Relaxed structures from a DFT study of O on B's site beside a vacancy of N in free-standing monolayer h-BN

They can include metastable forms and reference structures, such as a clean host or a free molecule. Learned potentials proposed many of the starting structures, and made any amorphous part.

A slab (B80N80O, charge -2, net moment 2 μB), relaxed in r2SCAN+rVV10:
161
Lattice="22.4948 0 0 -11.2474 19.4811 0 0 0 16" pbc="T T F"
N 10.04 18.692 7.217
B 8.891 19.451 7.318
B 9.989 -0.001 7.396
B 12.512 -0.001 7.386
B 15.038 -0.002 7.382
N 7.454 1.44 7.429
N 9.985 1.441 7.406
N 12.513 1.441 7.394
N 15.043 1.442 7.386
N 17.589 1.445 7.379
N 20.187 1.455 7.378
B 18.889 2.146 7.393
B -1.01 2.19 7.419
B 8.719 2.153 7.423
B 11.25 2.154 7.407
B 13.78 2.154 7.396
B 16.321 2.151 7.389
N -1.215 3.638 7.437
N 8.729 3.596 7.437
N 11.248 3.597 7.422
N 13.767 3.597 7.411
N 16.285 3.598 7.404
N 18.798 3.6 7.413
B -2.466 4.335 7.428
B 9.99 4.312 7.438
B 12.508 4.313 7.425
B 15.027 4.312 7.415
B 17.54 4.312 7.414
N -2.485 5.787 7.432
N 12.504 5.756 7.444
N 15.013 5.758 7.431
N 17.518 5.764 7.425
B -3.735 6.496 7.429
B -1.249 6.522 7.438
B 13.759 6.476 7.447
B 16.265 6.48 7.433
N -3.742 7.943 7.43
N 16.256 7.927 7.443
N -1.248 7.963 7.433
N 1.253 7.961 7.447
B -4.993 8.657 7.437
B -2.498 8.674 7.428
B 0.002 8.679 7.435
B 2.502 8.673 7.449
N -4.995 10.101 7.44
N -2.498 10.116 7.422
N 0.003 10.121 7.425
N 2.503 10.115 7.44
B -3.749 10.831 7.428
B -1.248 10.839 7.418
B 1.254 10.839 7.426
B 3.755 10.831 7.447
N -3.748 12.273 7.424
N -1.248 12.281 7.408
N 1.254 12.28 7.414
N 3.755 12.274 7.437
B -5.001 12.99 7.446
B -2.5 12.999 7.411
B 0.004 13.002 7.405
B 2.507 12.999 7.419
N -5.002 14.433 7.445
N -2.501 14.441 7.403
N 0.003 14.444 7.394
N 2.508 14.441 7.405
N 5.01 14.435 7.436
B -3.756 15.159 7.419
B -1.25 15.163 7.393
B 1.258 15.163 7.393
B 3.764 15.161 7.41
N -3.761 16.602 7.411
N -1.252 16.605 7.387
N 1.258 16.605 7.385
N 3.768 16.603 7.394
N 6.274 16.598 7.417
B -5.021 17.32 7.443
B -2.51 17.323 7.396
B 0.004 17.323 7.385
B 2.518 17.323 7.386
B 5.033 17.323 7.395
B 7.545 17.323 7.42
N -5.037 18.763 7.431
N -2.517 18.765 7.398
N 0.002 18.765 7.386
N 2.522 18.766 7.382
N 5.041 18.766 7.382
N 7.559 18.766 7.372
B -3.783 19.479 7.417
B 6.322 19.477 7.377
N 4.906 1.439 7.482
B 3.608 2.141 7.507
B 6.178 2.149 7.455
B 0.985 2.181 7.507
N 1.212 3.626 7.48
N 3.695 3.591 7.474
N 6.211 3.594 7.457
B 2.462 4.327 7.48
B 4.955 4.308 7.464
B 7.471 4.311 7.451
B -0.001 4.386 7.456
N 0.002 5.819 7.45
N 2.486 5.78 7.469
N 4.978 5.758 7.464
N 7.483 5.756 7.46
N 9.993 5.756 7.454
B 1.251 6.52 7.457
B 3.736 6.492 7.465
B 6.232 6.478 7.465
B 8.739 6.476 7.465
B 11.249 6.475 7.46
N 3.745 7.939 7.459
N 6.242 7.924 7.47
N 8.744 7.919 7.481
N 11.249 7.918 7.482
N 13.754 7.92 7.466
B 7.494 8.645 7.481
B 9.997 8.641 7.494
B 12.501 8.641 7.489
B 15.004 8.645 7.462
B 4.996 8.656 7.464
N 5 10.1 7.462
N 7.498 10.088 7.492
N 9.999 10.083 7.519
N 12.501 10.083 7.519
N 15.002 10.089 7.478
B -6.246 10.817 7.463
B 6.251 10.819 7.478
B 8.75 10.811 7.516
B 11.25 10.807 7.541
B 13.75 10.809 7.515
N 13.751 12.249 7.547
N -6.245 12.259 7.471
N 6.252 12.26 7.478
N 8.751 12.251 7.533
B 5.008 12.993 7.451
B 7.505 12.983 7.507
B 14.998 12.977 7.518
N -7.496 14.416 7.534
N 7.506 14.42 7.504
B 8.76 15.149 7.544
B -6.257 15.152 7.492
B 6.268 15.158 7.452
N -6.262 16.594 7.497
N 8.768 16.573 7.496
B 10.029 17.338 7.515
B -6.311 19.475 7.479
N 2.304 1.437 7.58
N 11.251 12.245 7.584
B 10.003 12.978 7.576
B 12.5 12.973 7.604
N 10.005 14.411 7.606
B 13.747 15.134 7.627
B -7.521 17.313 7.589
N -7.551 18.758 7.56
N 12.502 14.407 7.675
B 11.251 15.146 7.703
N -8.743 16.567 7.686
N 11.255 16.57 7.805
B -8.823 19.473 7.768
B 12.503 17.266 7.922
N -9.905 18.667 8.243
O -10.981 19.268 8.783

A slab (B80N80O, charge -2), relaxed in HSE06:
161
Lattice="22.4557 0 0 -11.2278 19.4472 0 0 0 16" pbc="T T F"
N 10.014 18.634 6.908
B 8.905 19.379 7.201
N 15.018 1.44 7.448
N 17.562 1.439 7.412
N 20.164 1.435 7.357
B 16.303 2.142 7.441
B 18.877 2.123 7.424
B 10.004 17.344 7.39
N 7.543 18.729 7.415
B 6.321 19.436 7.435
B 7.447 -0.002 7.466
B 9.969 0 7.461
B 12.49 0 7.463
N 7.441 1.44 7.494
N 9.968 1.441 7.475
N 12.49 1.441 7.465
B 6.16 2.143 7.538
B 13.76 2.15 7.464
B -0.993 2.153 7.495
B 8.7 2.15 7.5
B 11.23 2.152 7.481
N 8.713 3.593 7.534
N 11.229 3.594 7.507
N 13.744 3.593 7.484
N 16.259 3.59 7.469
N 18.77 3.584 7.497
B 9.97 4.308 7.537
B 12.488 4.308 7.511
B 15.006 4.304 7.493
B 17.519 4.295 7.503
N 12.482 5.751 7.545
N 14.987 5.75 7.528
N 17.488 5.75 7.543
B 16.24 6.468 7.546
N -3.745 12.252 7.547
B -4.997 12.974 7.548
B -2.5 12.976 7.536
N -4.995 14.41 7.522
N -2.499 14.415 7.503
N -0.001 14.416 7.523
B -3.754 15.135 7.494
B -1.252 15.136 7.497
B 1.251 15.136 7.523
N -6.251 16.568 7.532
N -3.754 16.573 7.466
N -1.252 16.575 7.47
N 1.251 16.575 7.493
N 3.753 16.573 7.518
N 6.25 16.568 7.531
N 8.74 16.553 7.547
B -5.017 17.292 7.481
B -2.509 17.293 7.459
B 0.001 17.293 7.472
B 2.51 17.293 7.492
B 5.019 17.293 7.505
B 7.526 17.296 7.49
N -5.026 18.732 7.462
N -2.512 18.733 7.454
N 0.001 18.733 7.46
N 2.514 18.733 7.468
N 5.028 18.731 7.468
B -6.308 19.44 7.511
B 3.786 19.444 7.46
N 4.9 1.438 7.551
B 3.588 2.127 7.609
N -1.212 3.613 7.614
N 3.687 3.584 7.631
N 6.198 3.59 7.572
B -2.454 4.31 7.577
B 4.938 4.296 7.617
B 7.452 4.304 7.57
N 7.468 5.749 7.603
N -2.481 5.769 7.615
N 9.974 5.751 7.571
B -3.725 6.478 7.584
B 6.215 6.467 7.638
B 8.72 6.469 7.602
B 11.228 6.47 7.575
B 13.736 6.469 7.551
N -3.738 7.927 7.594
N 8.727 7.912 7.631
N 11.228 7.912 7.608
N 13.728 7.913 7.583
N 16.226 7.915 7.569
B -4.985 8.643 7.579
B 9.977 8.637 7.633
B 12.478 8.637 7.611
B 14.977 8.638 7.583
B -2.495 8.654 7.614
N -4.99 10.086 7.577
N -2.497 10.097 7.594
N -0.002 10.1 7.632
N 12.477 10.076 7.643
N 14.972 10.079 7.6
B -6.239 10.809 7.584
B -3.745 10.813 7.572
B -1.25 10.817 7.597
B 1.247 10.817 7.629
B 3.742 10.812 7.649
B 13.722 10.808 7.633
N -6.24 12.247 7.578
N -1.249 12.257 7.562
N 1.246 12.257 7.594
N 3.741 12.251 7.623
B -7.493 12.977 7.613
B -0.001 12.977 7.56
B 2.497 12.976 7.592
B 4.994 12.973 7.624
N -7.491 14.41 7.606
N 2.496 14.414 7.556
N 4.992 14.409 7.593
N 7.484 14.401 7.638
B -6.253 15.136 7.552
B 3.752 15.136 7.555
B 6.251 15.136 7.589
B 8.74 15.145 7.633
B -7.517 17.293 7.611
N -7.534 18.726 7.569
N 2.311 1.43 7.662
B 0.974 2.136 7.666
N 1.205 3.603 7.733
B 2.448 4.303 7.706
B -0.003 4.355 7.697
N 4.966 5.749 7.651
N -0.002 5.798 7.711
N 2.477 5.764 7.719
B -1.247 6.499 7.663
B 1.243 6.497 7.717
B 3.722 6.474 7.687
N -1.249 7.944 7.653
N 1.245 7.943 7.697
N 3.734 7.924 7.685
N 6.228 7.913 7.656
B 4.982 8.64 7.669
B 7.477 8.636 7.651
B -0.002 8.658 7.664
B 2.492 8.653 7.682
N 2.493 10.095 7.657
N 4.986 10.083 7.662
N 7.481 10.077 7.662
N 9.979 10.076 7.659
B 6.236 10.805 7.659
B 8.732 10.806 7.666
B 11.228 10.808 7.667
N 6.235 12.242 7.65
N 8.732 12.241 7.672
N 11.228 12.241 7.697
N 13.722 12.244 7.655
B 7.488 12.972 7.657
B 9.983 12.981 7.684
B 12.472 12.983 7.705
N 9.983 14.405 7.678
B -8.747 15.152 7.689
B 11.225 15.172 7.743
N -8.743 16.576 7.724
N 12.473 14.409 7.753
N 11.223 16.586 7.772
B -8.814 19.42 7.849
B -10.002 17.329 7.967
N -9.873 18.684 8.424
O -10.824 19.38 9.092

A slab (B80N80O), relaxed in r2SCAN+rVV10:
161
Lattice="22.4948 0 0 -11.2474 19.4811 0 0 0 16" pbc="T T F"
N 11.248 12.225 7.948
B 12.5 12.941 7.948
N 9.995 14.374 7.946
N 12.5 14.374 7.944
B 11.248 15.068 7.946
B 2.309 0.018 8.01
B 4.902 -0.001 8.016
B 17.593 -0.001 8.017
B 20.186 0.018 8.012
N 4.936 1.442 8.028
N 7.462 1.439 8.032
N 9.986 1.439 8.035
N 12.51 1.439 8.035
N 15.034 1.439 8.032
N 17.56 1.442 8.029
N 2.408 1.461 8.03
N 20.088 1.461 8.031
O 0 1.608 8.047
B -1.203 2.245 8.044
B 1.204 2.245 8.043
B 3.686 2.165 8.034
B 6.204 2.156 8.034
B 8.726 2.153 8.035
B 11.248 2.153 8.036
B 13.77 2.153 8.035
B 16.291 2.156 8.033
B 18.81 2.165 8.034
N 3.721 3.614 8.043
N 6.223 3.599 8.039
N 8.734 3.595 8.037
N 11.248 3.594 8.035
N 13.762 3.595 8.036
N 16.273 3.599 8.038
N 18.775 3.614 8.042
B 4.978 4.328 8.042
B 7.481 4.316 8.036
B 9.992 4.311 8.032
B 12.504 4.311 8.032
B 15.014 4.316 8.034
B 17.518 4.328 8.04
B -2.494 4.37 8.048
B 2.495 4.37 8.049
N -2.497 5.807 8.049
N 4.988 5.773 8.041
N 7.488 5.759 8.031
N 9.994 5.753 8.023
N 12.502 5.753 8.022
N 15.008 5.759 8.028
N 17.508 5.773 8.038
B -3.748 6.514 8.041
B 3.749 6.514 8.044
B 6.241 6.487 8.031
B 8.742 6.475 8.02
B 11.248 6.471 8.014
B 13.753 6.475 8.018
B 16.255 6.487 8.028
N 6.244 7.931 8.02
N 8.744 7.917 8.005
N 11.248 7.912 7.997
N 13.752 7.917 8.002
N 16.252 7.931 8.016
N -3.748 7.955 8.033
N -1.251 7.973 8.045
N 1.251 7.973 8.046
N 3.749 7.955 8.037
B 7.496 8.644 8.005
B 9.996 8.632 7.991
B 12.499 8.632 7.99
B 15 8.644 8
B -5 8.666 8.018
B -2.502 8.685 8.034
B 0 8.692 8.041
B 2.503 8.685 8.037
B 5.001 8.666 8.022
N -4.999 10.108 8.004
N -2.502 10.126 8.022
N 0 10.132 8.03
N 2.502 10.126 8.025
N 5 10.108 8.01
N 7.495 10.085 7.989
N 9.996 10.072 7.973
N 12.5 10.072 7.971
N 15.001 10.085 7.984
B -3.754 10.84 8.008
B -1.252 10.849 8.021
B 1.253 10.849 8.023
B 3.755 10.84 8.013
B 6.252 10.82 7.993
B 8.746 10.796 7.973
B 11.248 10.788 7.963
B 13.749 10.796 7.97
B 16.244 10.82 7.988
N 8.745 12.235 7.961
N 13.751 12.235 7.957
N -6.252 12.263 7.977
N -3.755 12.283 7.998
N -1.252 12.291 8.011
N 1.253 12.291 8.013
N 3.756 12.282 8.003
N 6.253 12.263 7.983
B 9.996 12.941 7.95
B -5.008 12.998 7.986
B -2.506 13.008 8.003
B 0 13.011 8.01
B 2.507 13.008 8.006
B 5.009 12.998 7.991
B 7.505 12.974 7.969
B 14.991 12.974 7.964
N -7.51 14.418 7.963
N -5.016 14.442 7.984
N 5.017 14.442 7.99
N 7.511 14.418 7.968
N -2.51 14.45 8
N 0 14.452 8.007
N 2.511 14.45 8.003
B 8.767 15.123 7.96
B 13.729 15.123 7.957
B -6.272 15.158 7.978
B -3.767 15.167 7.995
B -1.256 15.169 8.006
B 1.257 15.169 8.007
B 3.768 15.167 7.999
B 6.273 15.158 7.983
N 11.248 16.482 7.955
N -8.781 16.568 7.968
N -6.292 16.605 7.987
N -3.778 16.61 8.002
N -1.259 16.611 8.01
N 1.26 16.611 8.012
N 3.779 16.61 8.005
N 6.293 16.605 7.991
N 8.782 16.568 7.971
B -7.559 17.319 7.986
B -5.042 17.324 8.001
B -2.521 17.326 8.011
B 0 17.326 8.016
B 2.522 17.326 8.013
B 5.043 17.324 8.004
B 7.56 17.319 7.99
B 10.061 17.255 7.973
B 12.435 17.255 7.971
N -10.148 18.663 7.994
N 10.149 18.663 7.995
N -7.628 18.764 8.004
N -5.069 18.767 8.013
N -2.53 18.767 8.021
N 0 18.766 8.024
N 2.531 18.767 8.022
N 5.069 18.767 8.015
N 7.629 18.764 8.006
B -3.798 19.479 8.023
B -1.264 19.479 8.027
B 1.265 19.479 8.028
B 3.799 19.479 8.024
N -1.241 3.675 8.051
N 1.242 3.675 8.051
B 0 4.396 8.054
N 0 5.827 8.056
N 2.498 5.807 8.051
B -1.252 6.536 8.051
B 1.253 6.536 8.052

A slab (B80N80O), relaxed in HSE06:
161
Lattice="22.4557 0 0 -11.2278 19.4472 0 0 0 16" pbc="T T F"
B 2.202 0.009 7.978
B 20.254 0.009 7.98
N 4.9 1.434 7.971
N 7.432 1.433 7.966
N 9.963 1.433 7.965
N 12.493 1.433 7.967
N 15.024 1.433 7.972
N 17.556 1.434 7.978
N 2.369 1.451 7.987
N 20.087 1.451 7.992
O 0 1.63 8.041
B 6.174 2.145 7.969
B 8.701 2.143 7.966
B 11.228 2.143 7.967
B 13.755 2.143 7.971
B 16.282 2.145 7.977
B 3.654 2.153 7.979
B 18.802 2.153 7.986
B -1.194 2.263 8.012
B 1.195 2.263 8.009
N 3.701 3.603 7.98
N 6.201 3.587 7.969
N 8.712 3.582 7.966
N 11.228 3.581 7.968
N 13.744 3.582 7.974
N 16.255 3.587 7.981
N 18.755 3.603 7.989
N -1.236 3.686 8.001
N 1.237 3.686 7.998
B 4.959 4.315 7.974
B 7.46 4.301 7.967
B 9.971 4.296 7.967
B 12.485 4.296 7.971
B 14.996 4.301 7.978
B 17.497 4.315 7.985
B -2.487 4.372 7.993
B 0 4.406 7.999
B 2.488 4.372 7.986
N 7.47 5.742 7.967
N 9.974 5.735 7.966
N 12.482 5.735 7.971
N 14.986 5.742 7.979
N -2.492 5.806 7.991
N 0 5.832 7.993
N 2.492 5.806 7.982
N 4.974 5.76 7.973
N 17.482 5.76 7.987
B -3.741 6.508 7.988
B -1.25 6.537 7.991
B 1.251 6.537 7.986
B 3.742 6.508 7.976
B 6.226 6.472 7.969
B 8.724 6.456 7.965
B 11.228 6.451 7.968
B 13.732 6.456 7.975
B 16.23 6.472 7.983
N -3.742 7.947 7.987
N 3.742 7.946 7.974
N 6.23 7.913 7.966
N 8.726 7.895 7.963
N 11.228 7.889 7.967
N 13.73 7.895 7.974
N 16.226 7.914 7.982
N -1.249 7.97 7.988
N 1.25 7.97 7.983
B 7.481 8.623 7.963
B 9.978 8.608 7.964
B 12.478 8.608 7.969
B 14.975 8.623 7.977
B -4.992 8.654 7.983
B -2.499 8.679 7.986
B 0 8.688 7.984
B 2.5 8.679 7.976
B 4.992 8.654 7.968
N 9.978 10.046 7.961
N 12.479 10.046 7.967
N -4.992 10.094 7.98
N -2.499 10.117 7.982
N 0 10.125 7.979
N 2.499 10.117 7.972
N 4.992 10.094 7.965
N 7.481 10.063 7.961
N 14.975 10.063 7.975
B -3.75 10.828 7.979
B -1.251 10.84 7.978
B 1.251 10.84 7.973
B 3.75 10.828 7.967
B 6.242 10.803 7.961
B 8.731 10.77 7.96
B 11.228 10.758 7.963
B 13.726 10.77 7.97
B 16.214 10.803 7.976
N -6.245 12.244 7.973
N 6.245 12.244 7.959
N 8.729 12.205 7.959
N 11.228 12.192 7.962
N 13.727 12.205 7.968
N -3.753 12.268 7.975
N -1.252 12.279 7.972
N 1.252 12.279 7.968
N 3.753 12.268 7.963
B 9.978 12.906 7.96
B 12.478 12.906 7.965
B -5.006 12.981 7.973
B -2.505 12.993 7.972
B 0 12.997 7.968
B 2.506 12.993 7.964
B 5.006 12.981 7.961
B 7.496 12.952 7.959
B 14.96 12.952 7.97
N 9.978 14.334 7.961
N 12.479 14.334 7.965
N -7.507 14.395 7.969
N -5.018 14.424 7.97
N -2.512 14.433 7.967
N 0 14.436 7.964
N 2.512 14.433 7.961
N 5.018 14.424 7.96
N 7.508 14.395 7.96
B 11.228 15.016 7.963
B -6.275 15.138 7.97
B -3.77 15.147 7.968
B -1.257 15.15 7.965
B 1.258 15.15 7.962
B 3.771 15.147 7.961
B 6.276 15.138 7.961
B 8.763 15.099 7.962
B 13.693 15.099 7.968
N 11.228 16.42 7.965
N -8.794 16.545 7.969
N 8.794 16.545 7.965
N -6.306 16.583 7.969
N -3.787 16.587 7.966
N -1.262 16.589 7.963
N 1.263 16.589 7.962
N 3.787 16.587 7.962
N 6.307 16.583 7.964
B 10.073 17.219 7.967
B 12.383 17.219 7.968
B -7.578 17.293 7.97
B -5.055 17.298 7.968
B -2.528 17.299 7.964
B 0 17.299 7.962
B 2.528 17.299 7.963
B 5.055 17.298 7.965
B 7.579 17.293 7.967
N -10.329 18.633 7.972
N 10.329 18.633 7.971
N -7.689 18.737 7.972
N -5.095 18.737 7.968
N -2.541 18.736 7.964
N 0 18.736 7.963
N 2.541 18.736 7.965
N 5.095 18.737 7.969
N 7.69 18.737 7.972
B -6.385 19.441 7.97
B -3.815 19.442 7.966
B -1.27 19.443 7.964
B 1.27 19.443 7.965
B 3.816 19.442 7.969
B 6.385 19.441 7.973

A slab (B80N80O, charge +2), relaxed in HSE06:
161
Lattice="22.4557 0 0 -11.2278 19.4472 0 0 0 16" pbc="T T F"
N 0 5.834 7.744
N 3.684 3.598 7.836
N 18.772 3.598 7.835
N -1.211 3.659 7.792
N 1.211 3.659 7.792
B 4.951 4.315 7.831
B 7.457 4.305 7.847
B 14.999 4.305 7.846
B 17.505 4.315 7.83
B -2.469 4.355 7.799
B 0 4.422 7.766
B 2.469 4.355 7.799
N 7.467 5.745 7.827
N 9.974 5.741 7.835
N 12.482 5.741 7.835
N 14.989 5.745 7.827
N -2.483 5.79 7.772
N 2.483 5.79 7.772
N 4.967 5.755 7.807
N 17.489 5.755 7.807
B -3.733 6.497 7.785
B -1.252 6.535 7.752
B 1.253 6.535 7.751
B 3.734 6.497 7.785
B 6.221 6.47 7.812
B 8.723 6.46 7.826
B 11.228 6.454 7.831
B 13.733 6.46 7.827
B 16.235 6.47 7.812
N -3.738 7.937 7.78
N 3.738 7.937 7.779
N 6.228 7.911 7.804
N 8.726 7.899 7.819
N 11.228 7.895 7.825
N 13.73 7.899 7.82
N 16.228 7.911 7.805
N -1.249 7.965 7.752
N 1.25 7.965 7.751
B -4.988 8.646 7.795
B 4.988 8.647 7.793
B 7.479 8.621 7.814
B 9.976 8.611 7.825
B 12.48 8.611 7.825
B 14.977 8.621 7.815
B -2.498 8.674 7.77
B 0 8.681 7.755
B 2.498 8.673 7.768
N -4.988 10.087 7.803
N -2.497 10.111 7.782
N 0 10.118 7.771
N 2.498 10.111 7.78
N 4.989 10.087 7.801
N 7.48 10.063 7.821
N 9.977 10.052 7.833
N 12.479 10.052 7.834
N 14.976 10.063 7.823
B -3.746 10.819 7.802
B -1.251 10.834 7.786
B 1.251 10.834 7.785
B 3.747 10.819 7.8
B 6.236 10.794 7.819
B 8.729 10.77 7.836
B 11.228 10.76 7.845
B 13.727 10.77 7.838
B 16.22 10.794 7.823
N -6.238 12.237 7.844
N 6.238 12.237 7.84
N -3.748 12.262 7.824
N -1.25 12.273 7.81
N 1.25 12.273 7.808
N 3.748 12.262 7.82
B -4.998 12.973 7.846
B -2.5 12.987 7.829
B 0 12.99 7.821
B 2.5 12.987 7.826
B 4.998 12.973 7.842
N 0 14.433 7.847
B 4.911 0.009 7.926
B 7.439 0.005 7.903
B 9.964 0.006 7.894
B 12.492 0.006 7.892
B 15.017 0.005 7.9
B 17.545 0.009 7.922
N 4.877 1.444 7.902
N 7.428 1.442 7.892
N 9.963 1.441 7.886
N 12.493 1.441 7.885
N 15.027 1.442 7.89
N 17.579 1.444 7.899
N 2.271 1.457 7.917
N 20.185 1.457 7.915
B 3.606 2.165 7.882
B 6.165 2.158 7.884
B 8.701 2.153 7.879
B 11.228 2.15 7.877
B 13.755 2.153 7.878
B 16.291 2.158 7.881
B 18.85 2.165 7.88
B -0.996 2.255 7.855
B 0.996 2.255 7.855
N 6.193 3.591 7.855
N 8.709 3.589 7.861
N 11.228 3.589 7.861
N 13.747 3.589 7.859
N 16.263 3.591 7.853
B 9.969 4.304 7.852
B 12.487 4.304 7.852
N 8.729 12.211 7.858
N 11.228 12.203 7.869
N 13.727 12.211 7.86
B 7.486 12.939 7.863
B 9.975 12.909 7.881
B 12.481 12.909 7.883
B 14.97 12.939 7.866
N -7.491 14.385 7.895
N -5.005 14.417 7.872
N -2.506 14.429 7.855
N 2.506 14.429 7.852
N 5.006 14.417 7.867
N 7.491 14.385 7.89
N 9.977 14.351 7.921
N 12.479 14.351 7.923
B -6.253 15.125 7.897
B -3.758 15.141 7.875
B -1.255 15.149 7.861
B 1.255 15.149 7.86
B 3.758 15.141 7.871
B 6.253 15.125 7.892
B 8.735 15.078 7.92
B 13.72 15.078 7.924
N -6.278 16.577 7.923
N -3.771 16.586 7.895
N -1.257 16.588 7.881
N 1.258 16.588 7.88
N 3.772 16.586 7.891
N 6.278 16.577 7.918
B -5.025 17.301 7.913
B -2.513 17.303 7.893
B 0 17.301 7.886
B 2.513 17.303 7.89
B 5.025 17.301 7.909
B 7.526 17.284 7.949
N -5.057 18.742 7.916
N -2.527 18.741 7.899
N 0 18.741 7.893
N 2.527 18.741 7.897
N 5.057 18.742 7.912
B 2.384 0.032 7.996
B 20.071 0.032 7.993
B 11.228 15.028 7.956
N -8.751 16.527 7.956
N 8.751 16.527 7.952
N 11.228 16.47 8.018
B 10.001 17.171 8.012
B 12.454 17.171 8.013
B -7.525 17.284 7.953
N -7.596 18.74 7.965
N 7.596 18.74 7.962
N -10.055 18.617 8.084
N 10.054 18.617 8.082
O 11.228 19.265 8.256

A slab (B80N80O, charge +1, net moment 1 μB), relaxed in HSE06:
161
Lattice="22.4557 0 0 -11.2278 19.4472 0 0 0 16" pbc="T T F"
B 7.457 0 7.74
N 4.931 1.44 7.735
N 7.454 1.441 7.733
N 9.97 1.441 7.747
B 3.697 2.164 7.743
B 6.205 2.157 7.73
B 8.717 2.156 7.74
N 3.712 3.601 7.73
N 6.215 3.596 7.728
N 8.721 3.594 7.743
N 1.226 3.652 7.743
B 4.98 4.324 7.728
B 7.475 4.315 7.739
B 0 4.401 7.745
B 2.504 4.364 7.733
N 0 5.808 7.739
N 2.492 5.787 7.728
N 4.98 5.761 7.732
N 7.477 5.753 7.75
B 1.254 6.525 7.735
B 3.748 6.503 7.733
B 6.236 6.48 7.748
N 3.743 7.935 7.745
N 1.249 7.95 7.743
N -5.035 18.734 7.744
N -2.516 18.735 7.749
B -6.291 19.442 7.745
B 9.971 0.002 7.752
B 12.484 0.002 7.766
B 14.999 0.001 7.776
N 2.382 1.438 7.775
N 12.485 1.441 7.764
N 15.002 1.441 7.774
N 17.524 1.44 7.781
N 20.073 1.439 7.804
B 11.228 2.156 7.758
B 13.738 2.156 7.772
B 16.25 2.157 7.778
B 18.759 2.164 7.784
B -1.265 2.27 7.779
B 1.265 2.27 7.762
N 11.228 3.594 7.764
N 13.735 3.594 7.778
N 16.241 3.596 7.782
N 18.743 3.601 7.777
N -1.226 3.652 7.763
B 9.976 4.312 7.76
B 12.479 4.312 7.778
B 14.98 4.315 7.786
B 17.476 4.324 7.781
B -2.504 4.363 7.768
N -2.492 5.787 7.764
N 9.977 5.75 7.775
N 12.478 5.75 7.794
N 14.979 5.753 7.798
N 17.475 5.761 7.786
B -3.748 6.502 7.778
B -1.254 6.525 7.753
B 8.73 6.472 7.773
B 11.228 6.469 7.797
B 13.725 6.471 7.806
B 16.22 6.48 7.799
N -3.743 7.935 7.785
N 6.234 7.918 7.766
N 8.73 7.91 7.796
N 11.228 7.907 7.822
N 13.726 7.91 7.826
N 16.221 7.918 7.811
N -1.25 7.95 7.758
B 7.485 8.635 7.794
B 9.98 8.627 7.825
B 12.476 8.627 7.839
B 14.97 8.634 7.828
B -4.995 8.651 7.804
B -2.501 8.667 7.776
B 0 8.673 7.755
B 2.501 8.668 7.75
B 4.995 8.651 7.764
N -4.991 10.088 7.813
N -2.498 10.101 7.784
N 0 10.105 7.767
N 2.498 10.101 7.766
N 4.991 10.088 7.785
N 7.484 10.073 7.82
N 14.972 10.073 7.845
B -3.748 10.817 7.801
B -1.25 10.825 7.779
B 1.25 10.825 7.772
B 3.748 10.817 7.783
B 6.241 10.802 7.813
B 16.215 10.802 7.834
N -6.24 12.242 7.839
N 6.24 12.242 7.832
N -3.747 12.256 7.803
N -1.25 12.262 7.785
N 1.25 12.262 7.783
N 3.747 12.256 7.797
B -4.997 12.97 7.817
B -2.5 12.979 7.792
B 0 12.982 7.784
B 2.5 12.98 7.792
B 4.997 12.97 7.817
N -5.001 14.412 7.807
N -2.502 14.419 7.786
N 0 14.421 7.785
N 2.502 14.42 7.794
N 5.001 14.412 7.819
B -6.251 15.125 7.82
B -3.753 15.135 7.787
B -1.252 15.139 7.78
B 1.251 15.139 7.786
B 3.753 15.135 7.802
B 6.25 15.125 7.838
N -6.264 16.571 7.794
N -3.762 16.577 7.769
N -1.254 16.579 7.771
N 1.254 16.579 7.781
N 3.761 16.577 7.794
N 6.263 16.571 7.822
B -7.515 17.278 7.812
B -5.014 17.29 7.766
B -2.508 17.294 7.762
B 0 17.295 7.771
B 2.508 17.294 7.782
B 5.014 17.29 7.797
B 7.515 17.278 7.838
N -7.559 18.729 7.772
N 0 18.735 7.763
N 2.516 18.735 7.775
N 5.034 18.734 7.782
N 7.558 18.729 7.804
B -8.822 19.428 7.813
B 6.29 19.442 7.784
B 8.821 19.428 7.838
N 9.979 10.065 7.858
N 12.476 10.065 7.867
B 8.733 10.786 7.855
B 11.228 10.78 7.883
B 13.723 10.786 7.868
N 8.731 12.225 7.884
N 11.228 12.219 7.921
N 13.724 12.225 7.889
B 9.979 12.933 7.925
B 12.476 12.933 7.925
B 7.489 12.952 7.866
B 14.967 12.952 7.866
N -7.492 14.396 7.862
N 7.492 14.396 7.873
B 8.74 15.099 7.914
B 13.716 15.099 7.902
N -8.75 16.546 7.878
N 8.75 16.546 7.896
N -10.032 18.658 7.908
N 10.032 18.658 7.921
N 9.979 14.372 7.963
N 12.477 14.372 7.958
B 11.228 15.069 8.005
B 10.005 17.221 7.977
B 12.451 17.221 7.966
N 11.228 16.505 8.067
O 11.229 19.338 8.272
